Relaxed structures from a DFT study of a vacancy of Si in SiGe (F-43m)

They can include metastable forms and reference structures, such as a clean host or a free molecule. Learned potentials proposed many of the starting structures, and made any amorphous part.

A periodic cell (Ge128Si127, charge +1, net moment 1 μB), relaxed in r2SCAN:
255
Lattice="-11.0935 11.0935 11.0935 11.0935 -11.0935 11.0935 11.0935 11.0935 -11.0935" pbc="T T T"
Ge 11.092 11.09 -8.319
Si 6.934 9.706 -6.934
Si 12.48 9.704 -6.935
Ge 11.093 8.313 -5.551
Ge 8.32 5.546 -5.547
Ge 5.546 8.321 -5.546
Ge 8.314 11.09 -5.541
Si 4.156 4.164 -4.156
Si 9.705 4.164 -4.156
Si 6.93 6.938 -4.157
Si 12.478 6.921 -4.17
Si 9.706 9.706 -4.161
Si 6.925 12.49 -4.152
Ge 2.773 2.773 -2.773
Ge 8.32 2.776 -2.771
Ge 13.868 2.773 -2.77
Ge 11.093 5.548 -2.772
Ge 5.544 5.552 -2.771
Ge 2.777 8.34 -2.76
Ge 8.319 8.322 -2.773
Ge 13.867 8.313 -2.781
Ge 5.533 11.089 -2.76
Ge 2.774 19.406 -2.769
Si 9.704 1.387 -1.384
Si 15.256 1.386 -1.385
Si 1.386 4.16 -1.387
Si 6.929 4.164 -1.383
Si 12.479 4.16 -1.385
Si 4.151 6.943 -1.379
Si 9.705 6.937 -1.384
Si 15.25 6.93 -1.389
Si 6.931 9.717 -1.38
Si 12.479 9.703 -1.392
Si 4.136 12.51 -1.364
Si 4.156 18.016 -1.383
Si 1.387 20.797 -1.386
Si 1.38 15.205 -1.346
Ge 8.317 -0.002 0.001
Ge 13.87 -0.002 0
Ge 19.416 -0.002 0.002
Ge 0.001 2.773 0
Ge 5.546 2.773 0
Ge 11.089 2.777 0
Ge 16.642 2.773 0.001
Ge 2.771 5.547 0.002
Ge 13.866 5.547 0
Ge 8.311 5.557 -0.001
Ge 5.529 8.343 -0.004
Ge 11.095 8.321 0
Ge 2.73 11.143 0.033
Ge 8.325 11.098 0.003
Ge 5.55 13.875 0.006
Ge 2.768 16.619 0.006
Ge 0.003 19.408 0.003
Ge 0.06 13.732 0.056
Si 1.387 1.386 1.386
Si 6.931 1.386 1.387
Si 12.48 1.388 1.386
Si 18.029 1.386 1.386
Si -1.386 4.161 1.386
Si 4.16 4.16 1.387
Si 9.7 4.166 1.389
Si 15.259 4.165 1.383
Si 1.386 6.938 1.386
Si 6.922 6.948 1.395
Si 12.48 6.933 1.386
Si 4.132 9.749 1.412
Si 9.709 9.707 1.387
Si 6.935 12.481 1.389
Si -1.344 15.204 1.378
Si 4.123 15.209 1.397
Si 1.387 18.017 1.387
Si -1.385 20.797 1.387
Ge 0.032 11.135 2.738
Ge 2.72 13.744 2.721
Ge 13.866 -2.773 2.771
Ge 5.544 -0.002 2.771
Ge 11.091 -0.001 2.772
Ge 16.643 -0.001 2.771
Ge -2.772 2.773 2.772
Ge 2.773 2.773 2.772
Ge 8.318 2.773 2.772
Ge 13.871 2.777 2.772
Ge 0.003 5.547 2.77
Ge 5.546 5.547 2.774
Ge 11.094 5.547 2.772
Ge -2.759 8.34 2.777
Ge 2.777 8.317 2.777
Ge 8.324 8.321 2.776
Ge 5.557 11.098 2.789
Ge 0.006 16.619 2.768
Ge 5.53 16.617 2.776
Ge -2.769 19.407 2.773
Ge 2.771 19.408 2.771
Si 1.414 9.745 4.135
Si -1.363 12.511 4.137
Si 1.397 15.21 4.124
Si 15.251 -4.156 4.161
Si 6.928 -1.391 4.155
Si 12.479 -1.387 4.157
Si -1.39 1.388 4.163
Si 4.158 1.384 4.158
Si 9.705 1.386 4.157
Si 15.256 1.387 4.156
Si -4.156 4.164 4.156
Si 1.388 4.16 4.159
Si 6.934 4.159 4.161
Si 12.481 4.16 4.158
Si -1.378 6.943 4.151
Si 4.166 6.932 4.165
Si 9.71 6.93 4.162
Si 6.942 9.703 4.166
Si 12.481 9.702 4.165
Si 4.162 12.486 4.162
Si 6.933 15.249 4.159
Si -1.383 18.016 4.156
Si 4.155 18.018 4.155
Ge 8.32 -5.548 5.546
Ge 5.543 -2.778 5.543
Ge 11.09 -2.773 5.541
Ge 2.771 -0.002 5.544
Ge 8.315 -0.001 5.54
Ge 13.863 0.005 5.541
Ge 0.001 2.773 5.545
Ge 5.544 2.774 5.543
Ge 11.093 2.772 5.543
Ge 16.64 2.776 5.544
Ge 2.775 5.547 5.546
Ge 8.321 5.546 5.546
Ge 13.867 5.548 5.545
Ge -2.771 5.552 5.544
Ge -5.546 8.321 5.546
Ge -0.004 8.341 5.531
Ge -2.76 11.089 5.533
Ge 2.776 16.618 5.53
Ge 13.868 -5.538 5.554
Ge 5.551 8.32 5.55
Ge 11.093 8.311 5.555
Ge 2.79 11.098 5.558
Ge 8.325 11.092 5.551
Ge 0.007 13.875 5.551
Ge 5.555 13.87 5.555
Si 6.93 -4.163 6.929
Si 12.471 -4.147 6.943
Si 4.156 -1.391 6.928
Si 9.699 -1.391 6.923
Si 15.246 -1.377 6.934
Si 1.387 1.386 6.931
Si 6.929 1.382 6.928
Si 12.478 1.387 6.931
Si -1.383 4.164 6.929
Si 4.161 4.159 6.934
Si 9.708 4.155 6.934
Si 15.256 4.165 6.928
Si -4.157 6.938 6.93
Si 1.396 6.947 6.922
Si 6.937 6.93 6.937
Si 12.483 6.919 6.945
Si -6.933 9.706 6.934
Si -1.38 9.717 6.932
Si 4.167 9.703 6.942
Si 9.711 9.702 6.938
Si -4.152 12.49 6.925
Si 1.389 12.481 6.935
Si 6.939 12.476 6.939
Si 4.16 15.25 6.933
Ge 8.324 -8.32 8.324
Ge 5.546 -5.547 8.32
Ge 11.093 -5.547 8.32
Ge 8.316 -2.774 8.315
Ge 0.002 -0.001 8.317
Ge 5.541 -0.001 8.314
Ge 11.076 0.003 8.306
Ge -2.771 2.776 8.32
Ge 2.772 2.773 8.318
Ge 8.313 2.776 8.313
Ge 13.861 2.781 8.314
Ge -5.547 5.546 8.32
Ge 5.547 5.546 8.32
Ge 11.092 5.521 8.339
Ge -0.001 5.557 8.311
Ge -2.773 8.321 8.319
Ge 2.777 8.321 8.324
Ge 8.324 8.315 8.323
Ge -5.541 11.09 8.314
Ge 0.004 11.098 8.325
Ge 5.552 11.092 8.325
Si 9.709 -9.709 9.709
Si 6.933 -6.935 9.706
Si 9.701 -4.162 9.7
Si 6.924 -1.391 9.699
Si 12.453 -1.35 9.728
Si -1.384 1.387 9.704
Si 4.158 1.386 9.704
Si 9.707 1.389 9.706
Si -4.156 4.164 9.704
Si 1.39 4.166 9.7
Si 6.935 4.155 9.708
Si -1.384 6.937 9.705
Si 4.163 6.93 9.71
Si 9.713 6.924 9.712
Si -4.161 9.705 9.706
Si 1.388 9.707 9.709
Si 6.939 9.702 9.711
Si -6.93 12.482 9.703
Ge 8.321 -5.547 11.092
Ge 5.542 -2.773 11.09
Ge 11.089 -2.778 11.088
Ge 2.773 -0.001 11.09
Ge 8.308 0.003 11.076
Ge 0 2.777 11.089
Ge 5.544 2.773 11.093
Ge -2.772 5.547 11.093
Ge 2.773 5.547 11.094
Ge 8.34 5.52 11.091
Ge -5.551 8.313 11.093
Ge 0 8.32 11.095
Ge 5.556 8.311 11.093
Ge -8.318 11.09 11.091
Si 6.944 -4.147 12.47
Si 4.157 -1.386 12.479
Si 9.73 -1.35 12.452
Si 1.387 1.388 12.48
Si 6.932 1.387 12.477
Si -1.385 4.16 12.479
Si 4.158 4.16 12.481
Si -4.17 6.92 12.477
Si 1.387 6.933 12.48
Si 6.946 6.919 12.483
Si -6.935 9.703 12.479
Si -1.391 9.702 12.479
Si 4.166 9.702 12.481
Ge 5.555 -5.537 13.867
Ge 2.772 -2.773 13.866
Ge 0.001 -0.001 13.87
Ge 5.542 0.005 13.863
Ge -2.77 2.773 13.867
Ge 2.773 2.777 13.87
Ge 8.316 2.781 13.86
Ge 0 5.546 13.866
Ge 5.545 5.547 13.867
Ge -2.781 8.312 13.867
Si 4.162 -4.156 15.25
Si 6.935 -1.377 15.246
Si -1.389 6.93 15.25
Si -1.385 1.386 15.255
Si 4.157 1.387 15.256
Si 1.384 4.165 15.259
Si 6.929 4.165 15.256
Ge 2.772 -0.001 16.642
Ge 0.001 2.773 16.642
Ge 5.544 2.776 16.64
Si 1.386 1.386 18.028
Si -1.387 4.159 18.026
Ge 0.002 -0.002 19.416

A periodic cell (Ge128Si127, charge +1, net moment 1 μB), relaxed in HSE06:
255
Lattice="-11.1025 11.1025 11.1025 11.1025 -11.1025 11.1025 11.1025 11.1025 -11.1025" pbc="T T T"
Si 9.715 9.714 -9.715
Ge 8.326 8.327 -8.327
Ge 13.874 8.328 -8.33
Si 6.942 9.72 -6.943
Ge 5.553 8.331 -5.551
Ge 11.1 8.327 -5.553
Ge 8.325 11.113 -5.559
Ge 5.551 13.88 -5.552
Si 4.163 4.174 -4.157
Si 6.942 6.941 -4.166
Si 12.487 6.939 -4.165
Si 4.168 9.721 -4.166
Si 9.716 9.721 -4.169
Si 6.941 12.495 -4.165
Si 4.162 15.265 -4.163
Ge 8.328 2.777 -2.775
Ge 13.872 2.777 -2.779
Ge 5.556 5.557 -2.772
Ge 11.1 5.551 -2.779
Ge 16.636 5.56 -2.797
Ge 2.783 8.341 -2.766
Ge 8.327 8.331 -2.779
Ge 13.873 8.328 -2.777
Ge 5.552 11.105 -2.776
Ge 5.548 16.653 -2.774
Si 4.153 1.402 -1.378
Si 9.714 1.388 -1.388
Si 15.274 1.401 -1.397
Si 6.942 4.164 -1.387
Si 12.486 4.164 -1.389
Si 4.167 6.941 -1.386
Si 9.714 6.941 -1.388
Si 15.261 6.941 -1.39
Si 6.94 9.716 -1.389
Si 4.15 12.476 -1.39
Si 6.933 15.262 -1.388
Si 4.161 18.041 -1.387
Si 1.373 4.195 -1.348
Ge 2.775 0 0.001
Ge 8.327 0.001 0
Ge 13.885 0.01 0.001
Ge 0.003 2.765 0.004
Ge 5.556 2.777 0.004
Ge 11.1 2.777 0
Ge 16.665 2.795 0.006
Ge 2.791 5.56 0.021
Ge 8.327 5.551 0.003
Ge 13.871 5.557 -0.003
Ge 5.554 8.328 0.001
Ge 11.101 8.331 0.004
Ge 2.755 11.078 0.002
Ge 8.326 11.103 -0.001
Ge 5.541 13.87 -0.001
Ge 2.772 16.652 -0.002
Ge -0.002 19.429 -0.001
Si 4.164 -1.389 1.389
Si 9.715 -1.387 1.386
Si 15.269 -1.383 1.384
Si 1.395 1.385 1.396
Si 6.942 1.385 1.39
Si 12.491 1.393 1.385
Si 18.049 1.396 1.38
Si -1.348 4.194 1.375
Si 4.173 4.16 1.396
Si 9.714 4.159 1.393
Si 15.265 4.174 1.381
Si 1.388 6.944 1.389
Si 6.941 6.939 1.39
Si 12.486 6.941 1.391
Si 4.162 9.712 1.387
Si 9.712 9.721 1.394
Si 1.382 12.482 1.383
Si 6.936 12.488 1.384
Si 4.157 15.262 1.383
Si 1.385 18.04 1.386
Ge 13.877 -2.771 2.773
Ge 0 0 2.776
Ge 5.551 0 2.776
Ge 11.102 0.002 2.774
Ge 16.655 0.006 2.774
Ge 2.78 2.776 2.781
Ge 8.327 2.767 2.785
Ge 13.879 2.778 2.775
Ge 0.02 5.561 2.792
Ge 5.557 5.551 2.782
Ge 11.1 5.55 2.778
Ge -2.766 8.341 2.785
Ge 2.782 8.331 2.783
Ge 8.327 8.327 2.778
Ge 0.001 11.078 2.756
Ge 5.55 11.102 2.775
Ge 2.771 13.873 2.772
Ge 8.323 13.88 2.77
Ge -0.003 16.652 2.773
Ge 5.544 16.653 2.769
Si 15.258 -4.153 4.171
Si 1.388 -1.389 4.165
Si 6.939 -1.391 4.164
Si 12.493 -1.381 4.158
Si -1.379 1.401 4.154
Si 4.167 1.385 4.168
Si 9.716 1.374 4.176
Si 15.268 1.393 4.161
Si -4.158 4.174 4.164
Si 1.396 4.159 4.174
Si 6.943 4.16 4.169
Si 12.489 4.163 4.164
Si -1.387 6.941 4.168
Si 4.167 6.935 4.168
Si 9.713 6.939 4.165
Si -4.167 9.721 4.169
Si 1.386 9.712 4.163
Si 6.937 9.714 4.162
Si -1.391 12.477 4.151
Si 4.158 12.487 4.159
Si -4.164 15.265 4.163
Si 1.383 15.262 4.158
Si 6.929 15.262 4.152
Si -1.388 18.041 4.162
Si 4.158 18.038 4.159
Ge 5.543 -2.771 5.544
Ge 11.092 -2.762 5.542
Ge 13.883 5.549 5.545
Ge -0.002 13.87 5.542
Ge 5.545 13.878 5.546
Ge -2.775 16.653 5.549
Ge 2.768 16.653 5.545
Ge 13.865 -5.556 5.563
Ge 2.775 0 5.552
Ge 8.324 -0.025 5.571
Ge 13.878 0.002 5.551
Ge 0.003 2.777 5.557
Ge 5.554 2.771 5.555
Ge 11.102 2.769 5.555
Ge 8.328 5.55 5.554
Ge -2.773 5.557 5.557
Ge 2.781 5.551 5.558
Ge -5.552 8.331 5.554
Ge 0 8.328 5.555
Ge 5.553 8.328 5.554
Ge 11.101 8.327 5.552
Ge -2.777 11.105 5.553
Ge 2.774 11.102 5.551
Ge 8.325 11.102 5.551
Ge -5.554 13.881 5.552
Si 6.937 -4.16 6.937
Si 4.163 -1.391 6.94
Si 1.39 1.385 6.943
Si 6.944 1.38 6.944
Si 12.486 1.378 6.943
Si -1.387 4.164 6.943
Si 4.168 4.16 6.944
Si 9.715 4.161 6.941
Si -4.167 6.941 6.943
Si 1.389 6.939 6.942
Si 6.94 6.937 6.941
Si 12.493 6.94 6.936
Si -6.944 9.72 6.943
Si -1.39 9.716 6.941
Si 4.161 9.714 6.938
Si 9.713 9.714 6.939
Si -4.166 12.495 6.942
Si 1.384 12.488 6.937
Si 6.93 12.487 6.931
Si -1.389 15.262 6.934
Si 4.152 15.262 6.93
Si 9.674 -6.909 6.952
Si 12.476 -4.118 6.952
Si 9.706 -1.433 6.98
Ge 13.864 -8.307 8.321
Ge 11.107 -5.543 8.321
Ge -0.001 0.001 8.328
Ge 5.571 -0.025 8.325
Ge 11.097 -0.019 8.332
Ge -2.776 2.777 8.329
Ge 2.784 2.767 8.328
Ge 8.329 2.771 8.33
Ge 13.873 2.769 8.327
Ge 5.553 5.55 8.329
Ge 11.104 5.548 8.325
Ge 0.002 5.551 8.328
Ge -8.328 8.327 8.327
Ge -2.78 8.331 8.328
Ge 2.777 8.327 8.328
Ge 8.327 8.326 8.328
Ge -5.56 11.113 8.326
Ge -0.002 11.103 8.327
Ge 5.55 11.102 8.326
Ge 11.1 11.101 8.329
Ge 8.322 13.868 8.323
Ge 8.383 -2.906 8.383
Si 9.714 -9.715 9.715
Si 6.952 -6.909 9.675
Si 1.385 -1.387 9.716
Si 6.979 -1.433 9.707
Si 12.449 -1.433 9.723
Si -1.389 1.388 9.715
Si 4.175 1.374 9.717
Si 9.714 1.379 9.715
Si 1.393 4.159 9.715
Si 6.94 4.16 9.716
Si 12.488 4.16 9.714
Si -1.389 6.941 9.715
Si 4.165 6.939 9.714
Si 9.714 6.938 9.715
Si -9.716 9.715 9.716
Si -4.17 9.721 9.717
Si 1.393 9.721 9.712
Si 6.938 9.714 9.714
Ge 11.044 -2.906 11.045
Ge 8.318 -5.546 11.111
Ge 5.542 -2.762 11.093
Ge 2.773 0.002 11.103
Ge 8.332 -0.019 11.098
Ge -0.001 2.777 11.101
Ge 5.555 2.769 11.103
Ge 11.099 2.771 11.1
Ge 8.324 5.548 11.105
Ge -2.78 5.551 11.101
Ge 2.778 5.55 11.101
Ge -5.554 8.327 11.101
Ge 0.003 8.331 11.102
Ge 5.551 8.327 11.102
Ge 8.328 11.101 11.101
Si 9.722 -1.433 12.45
Si 6.951 -4.117 12.478
Si 4.157 -1.381 12.493
Si 1.384 1.392 12.492
Si 6.942 1.378 12.487
Si -1.39 4.164 12.487
Si 4.163 4.163 12.49
Si 9.713 4.161 12.489
Si -4.166 6.939 12.488
Si 1.39 6.941 12.487
Si 6.935 6.94 12.494
Ge 8.32 -8.307 13.866
Ge 5.562 -5.556 13.867
Ge 2.772 -2.771 13.878
Ge 0 0.01 13.886
Ge 5.55 0.002 13.879
Ge 2.774 2.778 13.88
Ge 8.326 2.769 13.874
Ge 5.544 5.549 13.884
Ge -0.004 5.557 13.872
Ge -2.778 8.328 13.874
Si 4.17 -4.153 15.259
Si 1.384 -1.383 15.27
Si -1.398 1.401 15.275
Si 4.16 1.393 15.269
Si 1.38 4.174 15.265
Si -1.391 6.941 15.262
Ge -2.797 5.56 16.637
Ge 2.773 0.006 16.656
Ge 0.005 2.796 16.666
Si 1.379 1.396 18.05

A periodic cell (Ge128Si127), relaxed in r2SCAN:
255
Lattice="-11.0935 11.0935 11.0935 11.0935 -11.0935 11.0935 11.0935 11.0935 -11.0935" pbc="T T T"
Si 6.943 9.698 -6.942
Si 12.482 9.699 -6.93
Ge 8.322 11.091 -5.552
Ge 8.323 5.544 -5.538
Ge 13.865 5.533 -5.528
Ge 11.093 8.307 -5.547
Si 4.164 4.164 -4.162
Si 6.93 6.937 -4.159
Si 9.703 9.703 -4.162
Si 6.93 12.485 -4.172
Si 9.692 4.175 -4.117
Si 15.252 4.159 -4.138
Si 12.475 6.93 -4.148
Ge 2.774 2.777 -2.775
Ge 13.866 2.773 -2.751
Ge 5.538 5.56 -2.768
Ge 8.307 8.328 -2.768
Ge 5.533 11.096 -2.792
Ge 11.09 11.093 -2.775
Ge 8.307 13.867 -2.772
Ge 5.543 16.637 -2.781
Ge 2.773 19.401 -2.772
Ge 8.306 2.78 -2.747
Ge 11.087 5.56 -2.748
Si 4.155 1.388 -1.384
Si 9.699 1.387 -1.371
Si 15.261 1.387 -1.371
Si 1.388 4.169 -1.389
Si 6.915 4.172 -1.373
Si 12.48 4.168 -1.371
Si 4.143 6.957 -1.387
Si 9.694 6.951 -1.373
Si 6.909 9.724 -1.387
Si 4.124 12.486 -1.418
Si 9.698 12.478 -1.389
Si 6.907 15.243 -1.38
Si 4.15 18.001 -1.38
Ge 8.309 -0.006 0.007
Ge 13.877 -0.01 0.008
Ge 19.427 -0.005 0.007
Ge 0.005 2.779 -0.002
Ge 5.533 2.779 0.007
Ge 11.083 2.784 0.008
Ge 16.651 2.78 0.007
Ge 2.765 5.564 0.002
Ge 8.284 5.583 0.006
Ge 13.872 5.558 0.007
Ge 11.088 8.334 0.007
Ge 0.017 8.367 -0.001
Ge 5.46 8.406 0.004
Ge 8.303 11.102 0.002
Ge 2.545 11.322 -0.027
Ge 0.225 13.641 -0.029
Ge 5.501 13.85 -0.002
Ge 2.757 16.595 -0.001
Ge 0.008 19.398 0.002
Si 1.386 1.387 1.387
Si 6.921 1.387 1.387
Si 12.48 1.387 1.387
Si 18.038 1.387 1.387
Si -1.375 4.172 1.385
Si 4.148 4.172 1.389
Si 9.685 4.182 1.387
Si 15.275 4.182 1.387
Si 12.48 6.946 1.387
Si 1.386 6.962 1.387
Si 6.879 6.988 1.386
Si 9.695 9.719 1.389
Si -1.239 9.855 1.41
Si 4.012 9.855 1.363
Si 6.905 12.48 1.387
Si -1.24 15.106 1.365
Si 4.012 15.106 1.41
Si 1.386 17.999 1.387
Si -1.375 20.789 1.389
Ge 0.005 -0.005 2.776
Ge 5.533 -0.005 2.767
Ge 11.083 -0.01 2.766
Ge 16.651 -0.006 2.767
Ge -2.76 2.779 2.767
Ge 2.768 2.779 2.776
Ge 8.308 2.78 2.767
Ge 13.877 2.784 2.766
Ge 0.008 5.563 2.772
Ge 5.531 5.566 2.772
Ge 11.087 5.558 2.767
Ge 8.301 8.336 2.772
Ge -2.688 8.407 2.77
Ge 2.757 8.367 2.775
Ge 5.5 11.11 2.775
Ge 0.227 11.322 2.803
Ge 2.546 13.64 2.802
Ge -2.728 13.85 2.776
Ge 8.303 13.859 2.772
Ge 0.016 16.595 2.776
Ge 5.46 16.554 2.77
Ge -2.758 19.395 2.772
Ge 2.765 19.397 2.772
Si 6.915 -1.399 4.147
Si 12.48 -1.394 4.145
Si 9.699 1.387 4.145
Si 15.261 1.387 4.145
Si -4.143 4.172 4.147
Si 12.48 4.168 4.145
Si -1.382 1.388 4.159
Si 4.155 1.386 4.159
Si 1.384 4.169 4.164
Si 6.923 4.17 4.152
Si 9.697 6.943 4.152
Si -1.37 6.957 4.161
Si 4.149 6.96 4.154
Si -4.137 9.724 4.161
Si 1.393 9.743 4.192
Si 6.907 9.717 4.154
Si -1.352 12.487 4.192
Si 4.124 12.474 4.191
Si 9.698 12.482 4.164
Si -4.135 15.244 4.155
Si 1.38 15.218 4.192
Si 6.91 15.237 4.161
Si -1.377 18.001 4.155
Si 4.143 18.003 4.161
Ge 5.538 -2.786 5.542
Ge 11.087 -2.786 5.522
Ge 16.644 -2.777 5.536
Ge 2.774 -0.003 5.549
Ge 8.306 -0.006 5.522
Ge 13.866 0.001 5.525
Ge -0.001 2.777 5.55
Ge 5.545 2.777 5.542
Ge 11.094 2.773 5.525
Ge 16.653 2.78 5.522
Ge -2.766 5.56 5.542
Ge 2.773 5.56 5.546
Ge 8.316 5.551 5.536
Ge 13.873 5.56 5.522
Ge -5.534 8.328 5.542
Ge 11.09 8.322 5.542
Ge 8.307 11.093 5.546
Ge -5.534 13.867 5.546
Ge 0.001 8.334 5.565
Ge 5.543 8.324 5.556
Ge -2.76 11.095 5.566
Ge 2.792 11.074 5.606
Ge -0.02 13.886 5.606
Ge 5.532 13.865 5.565
Si 9.703 -6.929 6.936
Si 6.93 -4.163 6.933
Si 12.475 -4.156 6.922
Si 4.164 -1.39 6.936
Si 9.692 -1.4 6.892
Si 15.252 -1.385 6.912
Si 1.386 1.387 6.934
Si 6.937 1.382 6.922
Si 12.48 1.387 6.908
Si -1.391 4.164 6.936
Si 4.163 4.165 6.932
Si 9.707 4.159 6.912
Si 15.267 4.174 6.892
Si -4.157 6.937 6.933
Si 1.391 6.937 6.946
Si 6.936 6.931 6.935
Si 12.484 6.93 6.922
Si -6.93 9.703 6.936
Si 9.702 9.703 6.932
Si -4.157 12.485 6.946
Si 6.929 12.476 6.945
Si -1.386 9.708 6.956
Si 4.174 9.693 6.976
Si 1.386 12.48 6.959
Ge 8.322 -8.317 8.326
Ge 5.55 -5.542 8.332
Ge 11.093 -5.533 8.322
Ge 2.776 -2.771 8.326
Ge 8.323 -2.77 8.312
Ge 13.865 -2.759 8.302
Ge 5.559 0 8.322
Ge 11.074 -0.019 8.262
Ge 2.776 2.775 8.318
Ge 8.334 2.772 8.302
Ge 13.886 2.792 8.262
Ge -0.004 5.545 8.326
Ge 5.559 5.539 8.326
Ge 11.095 5.533 8.302
Ge -2.778 8.316 8.332
Ge 2.78 8.307 8.346
Ge 8.328 8.307 8.326
Ge -5.549 11.091 8.326
Ge 0 11.094 8.343
Ge 5.56 11.087 8.346
Ge 11.092 11.091 8.318
Si 9.711 -9.708 9.709
Si 6.943 -6.924 9.716
Si 4.169 -4.15 9.716
Si 9.717 -4.133 9.713
Si 1.385 -1.382 9.709
Si 6.959 -1.376 9.713
Si 12.475 -1.35 9.676
Si 4.168 1.389 9.704
Si 9.742 1.38 9.676
Si 6.956 4.144 9.707
Si 12.487 4.125 9.676
Si 1.388 4.156 9.709
Si -1.396 6.924 9.716
Si 4.172 6.916 9.721
Si 9.723 6.91 9.707
Si -4.17 9.698 9.716
Si 1.386 9.699 9.722
Si 6.951 9.695 9.721
Si 12.478 9.699 9.704
Ge 8.335 -5.528 11.095
Ge 5.565 -2.758 11.095
Ge 2.778 0.005 11.092
Ge 8.365 0.017 11.092
Ge -0.005 2.768 11.092
Ge 5.563 2.765 11.095
Ge -2.792 5.531 11.095
Ge 2.778 5.533 11.101
Ge 8.406 5.461 11.098
Ge -5.563 8.302 11.095
Ge -0.006 8.309 11.101
Ge 5.582 8.285 11.1
Ge -8.326 11.089 11.092
Si 6.988 -4.105 12.482
Si 4.171 -1.375 12.479
Si 1.386 1.387 12.481
Si 6.961 1.387 12.481
Si -1.398 4.148 12.479
Si 4.171 4.148 12.482
Si -4.215 6.879 12.482
Si 1.386 6.922 12.481
Si 6.987 6.879 12.479
Si -6.946 9.696 12.479
Si -1.409 9.685 12.481
Si 4.181 9.685 12.481
Ge 5.582 -5.511 13.861
Ge 2.778 -2.759 13.86
Ge -0.005 0.005 13.87
Ge 5.563 0.009 13.866
Ge 2.778 2.768 13.87
Ge -0.006 5.533 13.86
Ge 5.565 5.531 13.866
Ge -2.81 8.285 13.861
Ge 2.779 8.309 13.861
Si 4.172 -4.142 15.24
Si -1.399 6.916 15.24
Si 4.169 6.924 15.246
Si 1.388 -1.382 15.252
Si 4.168 1.385 15.257
Si 1.385 4.156 15.252
Ge 2.776 -0.001 16.643
Ge -0.004 2.775 16.643
Ge -2.787 5.539 16.636
Ge 2.776 5.545 16.635
Si 1.386 1.387 18.027
